Relaxed structures: I4/m Ti4O5(101) on I4/mmm Ba4Sb2O(101)

4 cells of Ti4O5(101) on 2 of Ba4Sb2O(101), with [11-1] along [1-1-1]; the film is strained by +1.8% and −4.6% in the plane and +0.9% along its normal. The learned potential PET-MAD placed the film on the substrate, for up to three pairs of terminations. DFT then relaxed up to 6 Å on each side of the interface, with the rest of the substrate held and the rest of the film rigid, and the same atoms of each slab alone.

The interface (40 Ba, 90 O, 20 Sb and 64 Ti atoms), relaxed in r2SCAN+rVV10:
214
Lattice="2.6256 9.4861 0 -10.5025 0 0 0 0 51.84" pbc="T T F"
Ba -7.882 0.869 6.606
Ba -2.631 0.869 6.606
Sb -7.879 3.951 7.522
Sb -2.628 3.951 7.522
Ba -5.255 6.231 7.639
Ba -0.004 6.231 7.639
Sb -7.884 8.864 8.33
Sb -2.633 8.864 8.33
Ba -5.254 2.645 9.631
Ba -0.003 2.645 9.631
O -5.254 6.107 10.242
O -0.003 6.107 10.242
Ba -7.879 5.836 10.354
Ba -2.628 5.836 10.354
Ba -5.253 8.694 11.111
Ba -0.001 8.694 11.111
Sb -7.877 2.677 12.163
Sb -2.626 2.677 12.163
Ba -5.251 5.087 12.857
Ba 0 5.087 12.857
Sb -7.877 7.497 13.552
Sb -2.626 7.497 13.552
Ba -5.251 1.374 14.52
Ba 0 1.374 14.52
Ba -7.877 4.361 15.38
O -5.251 4.361 15.38
Ba -2.626 4.361 15.38
O 0 4.361 15.38
Ba -5.251 7.347 16.241
Ba 0 7.347 16.241
Sb -7.877 1.223 17.209
Sb -2.626 1.223 17.209
Ba -5.251 3.634 17.904
Ba 0 3.634 17.904
Sb -7.877 6.044 18.598
Sb -2.626 6.044 18.598
Ba -7.877 9.406 19.566
Ba -2.626 9.406 19.566
Ba -7.877 2.907 20.427
O -5.251 2.907 20.427
Ba -2.626 2.907 20.427
O 0 2.907 20.427
Ba -5.251 5.894 21.287
Ba 0 5.894 21.287
Sb -5.251 9.256 22.255
Sb 0 9.256 22.255
Ba -5.251 2.18 22.95
Ba 0 2.18 22.95
Sb -7.877 4.59 23.644
Sb -2.626 4.59 23.644
Ba -7.877 7.953 24.612
Ba -2.626 7.953 24.612
Ba -7.877 1.454 25.473
O -5.251 1.454 25.473
Ba -2.626 1.454 25.473
O 0 1.454 25.473
Ba 0.216 4.237 26.116
Ba -5.497 4.397 26.097
Sb -0.014 7.805 26.997
Sb -5.273 7.701 27.092
Ba -5.037 0.791 28.015
Ba -2.614 6.031 28.304
Ba -0.265 0.646 28.74
Sb -8.013 2.957 28.683
Sb -2.93 2.865 29.643
Ba 0.671 5.873 29.849
Ba -4.749 9.217 30.114
Ba -5.752 4.998 30.203
O -2.484 6.577 30.67
O -7.135 8.961 30.751
Ti -8.108 2.773 31.724
Ti -3.44 0.468 31.757
Ti -2.294 5.065 31.814
Ti -6.936 7.54 31.992
O -1.464 0.545 32.108
O -6.089 2.997 32.11
O -4.81 7.545 32.093
O -0.211 5.271 32.206
Ti -2.697 7.814 32.348
Ti -9.989 0.738 32.386
Ti -4.029 3.055 32.403
O -0.757 8.071 32.546
O -7.954 0.93 32.581
Ti -8.58 5.449 32.646
O -2.034 3.342 32.812
O -6.613 5.704 32.806
Ti -5.937 1.1 32.972
Ti -0.008 3.462 33.004
Ti 1.099 8.229 33.15
Ti -4.661 5.824 33.308
O -4.052 1.278 33.547
O -2.699 6.028 33.505
O -8.633 3.539 33.561
O -7.381 8.484 33.626
Ti -2.107 1.608 33.708
Ti -5.35 8.713 33.708
Ti -6.716 3.963 33.781
Ti -0.762 6.423 33.765
O -3.3 8.863 34.138
O -0.056 1.764 34.176
O -4.611 4.031 34.19
O 1.285 6.507 34.268
O -6.448 2.2 34.843
O -0.496 4.6 34.883
O -5.18 7.073 34.932
O 0.768 9.372 34.887
Ti -8.967 4.678 35.235
Ti -3.106 7.044 35.208
Ti -4.419 2.299 35.282
Ti -7.7 9.459 35.302
O -8.299 0.168 35.652
O -2.393 2.519 35.657
O -6.961 4.903 35.676
O -1.078 7.274 35.669
Ti -6.269 0.473 35.895
Ti -0.359 2.851 35.924
Ti -4.91 5.214 35.852
Ti 0.978 7.604 35.922
O -4.328 0.579 36.299
O -8.927 2.973 36.306
O -2.992 5.338 36.287
O -7.59 7.722 36.328
Ti -6.99 3.075 36.745
Ti -2.401 0.716 36.768
Ti -1.067 5.453 36.759
Ti -5.661 7.862 36.803
O -4.937 3.398 36.944
O 0.977 5.771 36.942
O -3.609 8.136 36.928
O -0.353 1.023 36.965
Ti -8.828 1.293 37.383
Ti -2.92 3.664 37.383
Ti -7.515 6.036 37.383
Ti -1.607 8.407 37.383
O -6.758 1.253 37.689
O -0.851 3.624 37.689
O -5.446 5.996 37.689
O 0.462 8.367 37.689
O -2.883 1.914 38.454
O -7.478 4.286 38.454
O -1.57 6.657 38.454
O -6.165 9.029 38.454
Ti -0.81 1.876 38.761
Ti -5.405 4.247 38.761
Ti 0.503 6.619 38.761
Ti -4.092 8.99 38.761
O -9.296 2.15 39.227
O -3.388 4.522 39.227
O -7.983 6.893 39.227
O -2.076 9.265 39.227
Ti -2.623 0.075 39.319
Ti -7.218 2.446 39.319
Ti -1.311 4.818 39.319
Ti -5.906 7.189 39.319
O -0.689 0.222 39.845
O -5.283 2.593 39.845
O 0.624 4.965 39.845
O -3.971 7.336 39.845
Ti -9.247 0.339 40.353
O -7.177 0.646 40.429
Ti -3.339 2.71 40.353
O -1.269 3.018 40.429
Ti -7.934 5.082 40.353
O -5.864 5.389 40.429
Ti -2.026 7.453 40.353
O 0.044 7.761 40.429
Ti -5.147 0.907 40.881
Ti 0.761 3.278 40.881
Ti -3.834 5.65 40.881
Ti 2.074 8.021 40.881
O -3.085 0.869 41.21
O -7.68 3.241 41.21
O -1.773 5.612 41.21
O -6.367 7.984 41.21
O -9.73 1.528 41.978
O -3.823 3.9 41.978
O -8.418 6.271 41.978
O -2.51 8.643 41.978
Ti -7.67 1.486 42.287
Ti -1.763 3.858 42.287
Ti -6.357 6.229 42.287
Ti -0.45 8.601 42.287
O -5.633 1.727 42.681
O 0.275 4.099 42.681
O -4.32 6.47 42.681
O 1.588 8.842 42.681
Ti -3.565 2.066 42.852
Ti -8.16 4.438 42.852
Ti -2.252 6.809 42.852
Ti -6.847 9.181 42.852
O -1.6 2.146 43.382
O -6.195 4.518 43.382
O -0.287 6.889 43.382
O -4.882 9.261 43.382
O -3.568 0.28 43.95
O -8.163 2.651 43.95
O -2.256 5.023 43.95
O -6.85 7.394 43.95
Ti 0.386 2.363 43.953
Ti -4.208 4.734 43.953
Ti 1.699 7.106 43.953
Ti -2.896 9.477 43.953
Ti -1.604 0.314 44.255
Ti -6.199 2.685 44.255
Ti -0.291 5.057 44.255
Ti -4.886 7.428 44.255
O -10.153 0.659 44.569
O -4.245 3.03 44.569
O -8.84 5.402 44.569
O -2.932 7.773 44.569
O -6.045 1.148 45.24
O -0.137 3.52 45.24
O -4.732 5.891 45.24
O 1.176 8.263 45.24

The strained slab of I4/m Ti4O5(101) alone (80 O and 64 Ti atoms), relaxed in r2SCAN+rVV10:
144
Lattice="2.6256 9.4861 0 -10.5025 0 0 0 0 26.88" pbc="T T F"
O -1.499 0.602 6.721
O -6.094 2.973 6.721
O -0.186 5.345 6.722
O -4.781 7.716 6.721
Ti -3.42 0.272 6.863
Ti -8.015 2.644 6.863
Ti -2.107 5.015 6.863
Ti -6.702 7.386 6.863
Ti -10.16 0.74 7.302
Ti -4.253 3.111 7.302
Ti -8.847 5.483 7.302
Ti -2.94 7.854 7.302
O -8.033 0.868 7.555
O -2.126 3.24 7.555
O -6.72 5.611 7.555
O -0.813 7.983 7.555
Ti -6.018 1.209 7.89
Ti -0.11 3.58 7.889
Ti -4.705 5.952 7.89
Ti 1.203 8.323 7.89
O -3.989 1.291 8.427
O -8.583 3.663 8.427
O -2.676 6.034 8.427
O -7.271 8.406 8.427
Ti -1.98 1.512 8.57
Ti -6.574 3.883 8.57
Ti -0.667 6.255 8.57
Ti -5.262 8.626 8.57
O 0.042 1.726 9.046
O -4.553 4.098 9.045
O 1.354 6.469 9.046
O -3.241 8.841 9.045
O -6.365 2.171 9.746
O -0.458 4.543 9.746
O -5.053 6.914 9.746
O 0.855 9.286 9.746
Ti -4.325 2.266 10.127
Ti -8.919 4.637 10.127
Ti -3.012 7.009 10.127
Ti -7.607 9.38 10.127
O -8.226 0.1 10.51
O -2.318 2.472 10.51
O -6.913 4.843 10.51
O -1.005 7.215 10.51
Ti -6.183 0.414 10.753
Ti -0.275 2.786 10.753
Ti -4.87 5.157 10.753
Ti 1.038 7.529 10.753
O -4.248 0.54 11.16
O -8.843 2.911 11.16
O -2.935 5.283 11.16
O -7.53 7.654 11.16
Ti -2.323 0.663 11.625
Ti -6.917 3.035 11.625
Ti -1.01 5.406 11.625
Ti -5.605 7.778 11.625
O -0.276 0.962 11.804
O -4.87 3.333 11.804
O 1.037 5.705 11.805
O -3.558 8.076 11.804
Ti -8.763 1.232 12.231
Ti -2.855 3.603 12.231
Ti -7.45 5.975 12.231
Ti -1.542 8.346 12.231
O -6.694 1.192 12.536
O -0.786 3.563 12.536
O -5.381 5.935 12.536
O 0.527 8.306 12.536
O -2.819 1.853 13.302
O -7.414 4.225 13.302
O -1.506 6.596 13.302
O -6.101 8.968 13.302
Ti -0.746 1.815 13.609
Ti -5.34 4.186 13.609
Ti 0.567 6.558 13.609
Ti -4.028 8.929 13.609
O -9.232 2.089 14.075
O -3.324 4.461 14.075
O -7.919 6.832 14.075
O -2.011 9.204 14.075
Ti -2.559 0.014 14.167
Ti -7.154 2.385 14.167
Ti -1.246 4.757 14.167
Ti -5.841 7.128 14.167
O -0.624 0.161 14.693
O -5.219 2.532 14.693
O 0.689 4.904 14.693
O -3.906 7.275 14.693
Ti -9.182 0.278 15.201
Ti -3.275 2.649 15.201
Ti -7.87 5.021 15.201
Ti -1.962 7.392 15.201
O -7.112 0.585 15.277
O -1.205 2.957 15.277
O -5.8 5.329 15.277
O 0.108 7.7 15.277
Ti -5.082 0.846 15.728
Ti 0.825 3.217 15.728
Ti -3.769 5.589 15.728
Ti 2.138 7.96 15.728
O -3.021 0.808 16.057
O -7.616 3.18 16.057
O -1.708 5.551 16.057
O -6.303 7.923 16.057
O -9.666 1.467 16.826
O -3.758 3.839 16.826
O -8.353 6.21 16.826
O -2.445 8.582 16.826
Ti -7.606 1.425 17.135
Ti -1.698 3.797 17.135
Ti -6.293 6.168 17.135
Ti -0.385 8.54 17.135
O -5.569 1.666 17.529
O 0.339 4.038 17.529
O -4.256 6.409 17.529
O 1.652 8.781 17.529
Ti -3.5 2.005 17.7
Ti -8.095 4.377 17.7
Ti -2.187 6.748 17.7
Ti -6.782 9.12 17.7
O -1.536 2.085 18.23
O -6.13 4.457 18.23
O -0.223 6.828 18.23
O -4.817 9.2 18.23
O -3.504 0.219 18.797
Ti 0.451 2.302 18.801
O -8.099 2.59 18.797
Ti -4.144 4.673 18.801
O -2.191 4.962 18.797
Ti 1.764 7.045 18.801
O -6.786 7.333 18.797
Ti -2.831 9.416 18.801
Ti -1.54 0.253 19.103
Ti -6.135 2.624 19.103
Ti -0.227 4.996 19.103
Ti -4.822 7.367 19.103
O -10.088 0.598 19.417
O -4.181 2.969 19.417
O -8.775 5.341 19.417
O -2.868 7.712 19.417
O -5.98 1.087 20.088
O -0.073 3.459 20.088
O -4.667 5.83 20.088
O 1.24 8.202 20.088

The interface (40 Ba, 90 O, 20 Sb and 64 Ti atoms), relaxed in r2SCAN+rVV10:
214
Lattice="2.6256 9.4861 0 -10.5025 0 0 0 0 51.84" pbc="T T F"
Ba -7.882 7.097 6.657
Ba -2.631 7.097 6.657
O -5.257 7.791 6.898
O -0.006 7.791 6.898
Ba -7.883 0.591 7.827
Ba -2.632 0.591 7.827
Sb -7.873 4.114 8.554
Sb -2.622 4.114 8.554
Ba -5.251 6.334 9.085
Ba 0.001 6.334 9.085
Sb -7.883 8.915 9.827
Sb -2.632 8.915 9.827
Ba -5.25 2.838 10.841
Ba 0.002 2.838 10.841
Ba -7.877 5.814 11.681
O -5.251 5.814 11.681
Ba -2.626 5.814 11.681
O 0 5.814 11.681
Ba -5.251 8.801 12.541
Ba 0 8.801 12.541
Sb -7.877 2.677 13.51
Sb -2.626 2.677 13.51
Ba -5.251 5.087 14.204
Ba 0 5.087 14.204
Sb -7.877 7.497 14.898
Sb -2.626 7.497 14.898
Ba -5.251 1.374 15.867
Ba 0 1.374 15.867
Ba -7.877 4.361 16.727
O -5.251 4.361 16.727
Ba -2.626 4.361 16.727
O 0 4.361 16.727
Ba -5.251 7.347 17.587
Ba 0 7.347 17.587
Sb -7.877 1.223 18.556
Sb -2.626 1.223 18.556
Ba -5.251 3.634 19.25
Ba 0 3.634 19.25
Sb -7.877 6.044 19.944
Sb -2.626 6.044 19.944
Ba -7.877 9.406 20.913
Ba -2.626 9.406 20.913
Ba -7.877 2.907 21.773
O -5.251 2.907 21.773
Ba -2.626 2.907 21.773
O 0 2.907 21.773
Ba -5.251 5.894 22.633
Ba 0 5.894 22.633
Sb -5.251 9.256 23.602
Sb 0 9.256 23.602
Ba -5.251 2.18 24.296
Ba 0 2.18 24.296
Sb -7.877 4.59 24.99
Sb -2.626 4.59 24.99
Ba -7.715 8.094 25.742
Ba -2.705 7.97 25.924
O -0.016 1.051 26.682
Ba -7.895 1.537 26.818
O -5.237 1.636 26.889
Ba -2.626 1.11 27.018
Ba -5.212 4.191 27.449
Ba -0.129 4.622 27.603
Sb -5.194 7.969 28.285
Ba -10.248 0.579 29.46
Sb -0.541 7.709 29.462
Ba -7.906 6.436 29.621
Ba -5.456 0.817 29.802
Sb -2.244 2.957 29.761
Sb -8.208 3.197 29.95
Ba -3.655 5.868 30.242
Ti -0.41 5.919 31.757
Ti -5.144 8.354 31.84
Ti -1.934 1.214 31.88
Ti -6.325 3.676 31.874
O -3.073 8.506 31.943
O 0.135 1.394 32.059
O -4.363 3.885 32.134
O 1.595 6.217 32.072
Ti -8.308 1.643 32.345
Ti -1.089 8.688 32.356
Ti -2.357 3.97 32.469
O -6.266 1.825 32.575
Ti -6.895 6.369 32.584
O -0.356 4.195 32.694
O 0.924 8.919 32.703
O -4.906 6.61 32.763
Ti -8.832 4.349 32.905
Ti -7.593 9.113 33.02
Ti -4.305 2.01 33.07
Ti -2.892 6.793 33.22
O -0.922 6.86 33.436
O -5.634 9.354 33.514
Ti -6.254 0.089 33.646
O -2.317 2.149 33.551
O -6.899 4.493 33.577
Ti -0.346 2.503 33.687
Ti 0.991 7.237 33.726
Ti -4.938 4.898 33.795
O -4.212 0.23 34.133
O -8.802 2.613 34.142
O -2.862 4.981 34.195
O -7.483 7.401 34.234
O -0.108 0.748 34.824
O 1.243 5.443 34.8
O -4.705 3.118 34.857
O -3.481 7.935 34.883
Ti -2.65 3.179 35.225
Ti -7.235 5.569 35.23
Ti -1.381 7.893 35.153
Ti -8.584 0.818 35.257
O -6.562 1.042 35.61
O -0.642 3.402 35.63
O 0.65 8.137 35.627
O -5.235 5.8 35.673
Ti -3.184 6.126 35.843
Ti -4.528 1.341 35.867
Ti -9.111 3.723 35.873
Ti -7.799 8.491 35.891
O -2.592 1.463 36.27
O -7.177 3.844 36.279
O -1.254 6.211 36.258
O -5.855 8.591 36.288
Ti -0.659 1.589 36.721
Ti -5.24 3.96 36.73
Ti 0.667 6.328 36.722
Ti -3.914 8.732 36.745
O -9.111 1.898 36.917
O -3.193 4.289 36.9
O -7.795 6.648 36.916
O -1.87 9.009 36.888
Ti -7.09 2.167 37.35
Ti -1.182 4.538 37.35
Ti -5.777 6.91 37.35
Ti 0.131 9.281 37.35
O -5.021 2.127 37.655
O 0.887 4.498 37.655
O -3.708 6.87 37.655
O 2.2 9.241 37.655
O -7.053 0.417 38.42
O -1.145 2.788 38.42
O -5.74 5.16 38.42
O 0.167 7.531 38.42
Ti -4.98 0.378 38.727
Ti -9.575 2.75 38.727
Ti -3.667 5.121 38.727
Ti -8.262 7.493 38.727
O -2.963 0.653 39.194
O -7.558 3.024 39.194
O -1.651 5.396 39.194
O -6.245 7.767 39.194
Ti -0.886 0.949 39.286
Ti -5.481 3.32 39.286
Ti 0.427 5.692 39.286
Ti -4.168 8.063 39.286
O -9.453 1.096 39.811
O -3.546 3.468 39.811
O -8.14 5.839 39.811
O -2.233 8.211 39.811
Ti -7.509 1.213 40.32
Ti -1.601 3.584 40.32
Ti -6.196 5.956 40.32
Ti -0.289 8.328 40.32
O -5.439 1.521 40.396
O 0.469 3.892 40.396
O -4.126 6.264 40.396
O 1.782 8.635 40.396
Ti -3.409 1.781 40.847
Ti -8.004 4.152 40.847
Ti -2.096 6.524 40.847
Ti -6.691 8.895 40.847
O -1.347 1.744 41.176
O -5.942 4.115 41.176
O -0.035 6.487 41.176
O -4.63 8.858 41.176
O -3.398 0.031 41.945
O -7.992 2.403 41.945
O -2.085 4.774 41.945
O -6.68 7.146 41.945
Ti -5.933 2.361 42.254
Ti -0.025 4.732 42.254
Ti -4.62 7.104 42.254
Ti 1.288 9.475 42.254
O -9.803 0.23 42.648
O -3.895 2.602 42.648
O -8.49 4.973 42.648
O -2.582 7.345 42.648
Ti -7.735 0.569 42.819
Ti -1.827 2.941 42.819
Ti -6.422 5.312 42.819
Ti -0.514 7.684 42.819
O -5.77 0.649 43.349
O 0.138 3.021 43.349
O -4.457 5.392 43.349
O 1.451 7.764 43.349
Ti -3.783 0.865 43.92
O -1.831 1.154 43.916
Ti -8.378 3.237 43.92
O -6.425 3.526 43.916
Ti -2.471 5.608 43.92
O -0.518 5.897 43.916
Ti -7.065 7.98 43.92
O -5.113 8.269 43.916
Ti 0.133 1.188 44.222
Ti -4.461 3.56 44.222
Ti 1.446 5.931 44.222
Ti -3.149 8.303 44.222
O -8.415 1.533 44.536
O -2.507 3.904 44.536
O -7.102 6.276 44.536
O -1.194 8.647 44.536
O -4.307 2.022 45.207
O -8.902 4.394 45.207
O -2.994 6.765 45.207
O -7.589 9.137 45.207

The interface (40 Ba, 90 O, 20 Sb and 64 Ti atoms), relaxed in r2SCAN+rVV10:
214
Lattice="2.6256 9.4861 0 -10.5025 0 0 0 0 53.76" pbc="T T F"
Ba -7.882 0.869 7.361
Ba -2.631 0.869 7.361
Sb -7.879 3.951 8.277
Sb -2.628 3.951 8.277
Ba -5.255 6.231 8.394
Ba -0.004 6.231 8.394
Sb -7.884 8.864 9.085
Sb -2.633 8.864 9.085
Ba -5.254 2.645 10.387
Ba -0.003 2.645 10.387
O -5.254 6.107 10.997
O -0.003 6.107 10.997
Ba -7.879 5.836 11.109
Ba -2.628 5.836 11.109
Ba -5.253 8.694 11.866
Ba -0.001 8.694 11.866
Sb -7.877 2.677 12.919
Sb -2.626 2.677 12.919
Ba -5.251 5.087 13.613
Ba 0 5.087 13.613
Sb -7.877 7.497 14.307
Sb -2.626 7.497 14.307
Ba -5.251 1.374 15.276
Ba 0 1.374 15.276
Ba -7.877 4.361 16.136
O -5.251 4.361 16.136
Ba -2.626 4.361 16.136
O 0 4.361 16.136
Ba -5.251 7.347 16.996
Ba 0 7.347 16.996
Sb -7.877 1.223 17.965
Sb -2.626 1.223 17.965
Ba -5.251 3.634 18.659
Ba 0 3.634 18.659
Sb -7.877 6.044 19.353
Sb -2.626 6.044 19.353
Ba -7.877 9.406 20.322
Ba -2.626 9.406 20.322
Ba -7.877 2.907 21.182
O -5.251 2.907 21.182
Ba -2.626 2.907 21.182
O 0 2.907 21.182
Ba -5.251 5.894 22.042
Ba 0 5.894 22.042
Sb -5.251 9.256 23.011
Sb 0 9.256 23.011
Ba -5.251 2.18 23.705
Ba 0 2.18 23.705
Sb -7.877 4.59 24.399
Sb -2.626 4.59 24.399
Ba -7.877 7.953 25.368
Ba -2.626 7.953 25.368
Ba -7.877 1.454 26.228
O -5.251 1.454 26.228
Ba -2.626 1.454 26.228
O 0 1.454 26.228
Ba -5.212 4.547 27.056
Ba 0.013 4.643 27.067
Sb -5.287 7.918 28.198
Sb 0.107 7.944 28.331
Ba -0.013 0.996 28.603
Ba -5.258 0.883 28.854
Sb -7.87 3.329 29.034
Sb -2.647 3.259 29.275
Ba -7.624 6.303 30.479
Ba -2.414 6.525 30.536
Ba -8.122 0.755 31.205
Ba -2.288 0.524 31.41
O -3.194 9.048 31.37
O 0.093 0.653 32.391
O -2.686 5.019 32.979
O -7.199 7.27 33.008
O -8.511 2.534 33.085
O -3.901 0.203 33.214
Ti -3.136 9.168 33.162
Ti -0.012 2.255 33.523
Ti -4.539 4.606 33.486
Ti 1.319 7.05 33.617
O -2.006 2.155 33.697
O -6.501 4.528 33.661
O -0.627 6.909 33.717
O -5.144 9.262 33.712
Ti -8.42 4.196 34.005
Ti -7.227 8.963 33.997
Ti -2.538 6.593 34.098
Ti -4.012 1.945 34.156
O 0.049 4.066 34.314
O -5.893 1.63 34.358
O -4.549 6.401 34.407
O 1.286 8.852 34.381
Ti -6.51 6.382 34.741
Ti -7.782 1.641 34.772
Ti -1.927 3.986 34.753
Ti -0.656 8.688 34.907
O -9.85 1.312 35.11
O -8.588 6.026 35.129
O -2.718 8.405 35.118
O -3.988 3.76 35.183
Ti -1.407 1.099 35.398
Ti -6.041 3.399 35.388
Ti -0.17 5.744 35.4
Ti -4.77 8.122 35.401
O -8.117 3.382 35.842
O -6.877 8.114 35.786
O -3.476 1.036 35.853
O -2.213 5.745 35.875
O -7.494 0.428 36.503
O -1.556 2.814 36.51
O -6.184 5.188 36.513
O -0.193 7.494 36.556
Ti -9.536 0.382 36.889
Ti -3.621 2.803 36.908
Ti -8.226 5.146 36.899
Ti -2.268 7.56 36.893
O -1.028 0.176 37.305
O -5.622 2.552 37.304
O 0.287 4.896 37.307
O -4.294 7.298 37.309
Ti -6.341 7.028 37.403
Ti -7.664 2.254 37.457
Ti -1.753 4.625 37.453
Ti -0.452 9.345 37.459
O -9.588 2.095 37.919
O -8.259 6.841 37.937
O -2.371 9.229 37.939
O -3.68 4.485 37.953
Ti -1.015 1.963 38.427
Ti -5.613 4.337 38.429
Ti 0.306 6.699 38.417
Ti -4.302 9.085 38.42
O -3.077 1.679 38.541
O -7.671 4.051 38.541
O -1.764 6.422 38.541
O -6.359 8.794 38.541
Ti -5.088 1.401 39.007
Ti 0.82 3.772 39.007
Ti -3.775 6.144 39.007
Ti 2.133 8.515 39.007
O -7.157 1.441 39.313
O -1.249 3.812 39.313
O -5.844 6.184 39.313
O 0.064 8.555 39.313
O -0.529 0.779 40.078
O -5.124 3.151 40.078
O 0.784 5.522 40.078
O -3.811 7.894 40.078
Ti -2.602 0.818 40.385
Ti -7.197 3.189 40.385
Ti -1.29 5.561 40.385
Ti -5.884 7.932 40.385
Ti -6.697 0.247 40.944
O -4.619 0.543 40.851
Ti -0.789 2.619 40.944
O -9.214 2.915 40.851
Ti -5.384 4.991 40.944
O -3.306 5.286 40.851
Ti 0.524 7.362 40.944
O -7.901 7.658 40.851
O -8.638 0.116 41.439
O -2.731 2.488 41.439
O -7.325 4.859 41.439
O -1.418 7.231 41.439
Ti -0.076 0.017 41.931
Ti -4.671 2.388 41.931
Ti 1.237 4.76 41.931
Ti -3.358 7.131 41.931
O -6.741 2.042 42.074
O -0.833 4.414 42.074
O -5.428 6.785 42.074
O 0.48 9.157 42.074
Ti -8.786 1.783 42.496
Ti -2.878 4.155 42.496
Ti -7.473 6.526 42.496
Ti -1.565 8.898 42.496
O -0.327 1.806 42.876
O -4.921 4.178 42.876
O 0.986 6.549 42.876
O -3.609 8.921 42.876
O -4.223 1.231 43.498
O -8.818 3.602 43.498
O -2.91 5.974 43.498
O -7.505 8.345 43.498
Ti -6.277 1.201 43.965
Ti -0.369 3.573 43.965
Ti -4.964 5.944 43.965
Ti 0.944 8.316 43.965
O -8.351 0.975 44.301
O -2.444 3.347 44.301
O -7.039 5.718 44.301
O -1.131 8.09 44.301
Ti 0.096 0.612 44.617
Ti -4.499 2.983 44.617
Ti 1.409 5.355 44.617
Ti -3.186 7.726 44.617
O -1.932 0.521 45.051
O -6.527 2.893 45.051
O -0.619 5.264 45.051
O -5.214 7.636 45.051
Ti -4.021 0.524 45.333
Ti -8.616 2.895 45.333
Ti -2.708 5.267 45.333
Ti -7.303 7.638 45.333
O -5.891 0.085 45.721
O 0.017 2.456 45.721
O -4.578 4.828 45.721
O 1.33 7.199 45.721
Ti -1.919 2.252 45.784
Ti -6.514 4.623 45.784
Ti -0.606 6.995 45.784
Ti -5.201 9.366 45.784
O -3.729 2.089 46.412
O -8.324 4.461 46.412
O -2.417 6.832 46.412
O -7.012 9.204 46.412

The strained slab of I4/m Ti4O5(101) alone (80 O and 64 Ti atoms), relaxed in r2SCAN+rVV10:
144
Lattice="2.6256 9.4861 0 -10.5025 0 0 0 0 26.88" pbc="T T F"
O -3.975 0.16 6.833
O -8.569 2.531 6.831
O -2.661 4.902 6.828
O -7.256 7.274 6.83
Ti 0.028 2.268 7.331
Ti -4.568 4.638 7.328
Ti 1.34 7.012 7.33
Ti -3.254 9.386 7.334
O -1.916 2.123 7.407
O -6.511 4.495 7.406
O -0.603 6.867 7.406
O -5.198 9.238 7.407
Ti -3.818 1.811 7.795
Ti -8.412 4.18 7.795
Ti -2.503 6.548 7.796
Ti -7.099 8.922 7.796
O -5.839 1.686 8.118
O 0.07 4.057 8.117
O -4.524 6.428 8.115
O 1.383 8.8 8.116
Ti -7.821 1.592 8.473
Ti -1.913 3.965 8.469
Ti -6.506 6.335 8.47
Ti -0.599 8.705 8.474
O -9.903 1.308 8.915
O -3.994 3.681 8.915
O -8.589 6.051 8.914
O -2.682 8.421 8.914
Ti -1.47 1.013 9.159
Ti -6.064 3.386 9.158
Ti -0.157 5.758 9.157
Ti -4.753 8.127 9.158
O -3.523 0.988 9.609
O -8.117 3.359 9.61
O -2.21 5.729 9.612
O -6.805 8.101 9.611
O -7.495 0.419 10.24
O -1.589 2.793 10.238
O -6.183 5.163 10.239
O -0.274 7.533 10.24
Ti -9.546 0.417 10.649
Ti -3.639 2.789 10.649
Ti -8.233 5.16 10.65
Ti -2.325 7.532 10.65
O -1.047 0.163 11.065
O -5.642 2.534 11.064
O 0.265 4.905 11.064
O -4.329 7.277 11.064
Ti -7.691 2.221 11.226
Ti -1.783 4.592 11.228
Ti -6.378 6.964 11.227
Ti -0.47 9.335 11.225
O -9.623 2.106 11.692
O -3.715 4.477 11.693
O -8.31 6.849 11.693
O -2.402 9.221 11.692
Ti -1.059 1.967 12.154
Ti -5.654 4.338 12.155
Ti 0.254 6.71 12.155
Ti -4.341 9.081 12.155
O -3.11 1.678 12.293
O -7.705 4.049 12.293
O -1.797 6.421 12.293
O -6.392 8.792 12.293
Ti -5.121 1.399 12.76
Ti 0.787 3.771 12.76
Ti -3.808 6.142 12.76
Ti 2.1 8.514 12.76
O -7.19 1.439 13.065
O -1.282 3.811 13.065
O -5.877 6.182 13.065
O 0.031 8.554 13.065
O -0.563 0.778 13.831
O -5.157 3.149 13.831
O 0.75 5.521 13.831
O -3.845 7.892 13.831
Ti -2.636 0.816 14.137
Ti -7.231 3.188 14.137
Ti -1.323 5.559 14.137
Ti -5.918 7.931 14.137
O -4.652 0.542 14.604
O -9.247 2.913 14.604
O -3.339 5.285 14.604
O -7.934 7.656 14.604
Ti -6.73 0.246 14.696
Ti -0.822 2.618 14.696
Ti -5.417 4.989 14.696
Ti 0.491 7.361 14.696
O -8.671 0.115 15.192
O -2.764 2.486 15.192
O -7.359 4.858 15.192
O -1.451 7.229 15.192
Ti -0.109 0.015 15.684
Ti -4.704 2.387 15.684
Ti 1.204 4.758 15.684
Ti -3.391 7.13 15.684
O -6.774 2.041 15.826
O -0.867 4.412 15.826
O -5.461 6.784 15.826
O 0.446 9.155 15.826
Ti -8.819 1.782 16.248
Ti -2.911 4.153 16.248
Ti -7.506 6.525 16.248
Ti -1.598 8.896 16.248
O -0.36 1.805 16.628
O -4.955 4.176 16.628
O 0.953 6.548 16.628
O -3.642 8.919 16.628
O -4.256 1.229 17.25
O -8.851 3.601 17.25
O -2.944 5.972 17.25
O -7.538 8.344 17.25
Ti -6.31 1.2 17.717
Ti -0.403 3.571 17.717
Ti -4.997 5.943 17.717
Ti 0.91 8.314 17.717
O -8.385 0.974 18.053
O -2.477 3.345 18.053
O -7.072 5.717 18.053
O -1.164 8.088 18.053
Ti 0.063 0.61 18.369
Ti -4.532 2.982 18.369
Ti 1.376 5.353 18.369
Ti -3.219 7.725 18.369
O -1.965 0.52 18.804
O -6.56 2.891 18.804
O -0.652 5.263 18.804
O -5.247 7.634 18.804
Ti -4.054 0.522 19.085
Ti -8.649 2.894 19.085
Ti -2.741 5.265 19.085
Ti -7.336 7.637 19.085
O -5.924 0.083 19.474
Ti -1.952 2.25 19.537
O -0.016 2.455 19.474
Ti -6.547 4.622 19.537
O -4.611 4.826 19.474
Ti -0.64 6.993 19.537
O 1.296 7.198 19.474
Ti -5.234 9.365 19.537
O -3.763 2.088 20.165
O -8.358 4.459 20.165
O -2.45 6.831 20.165
O -7.045 9.202 20.165
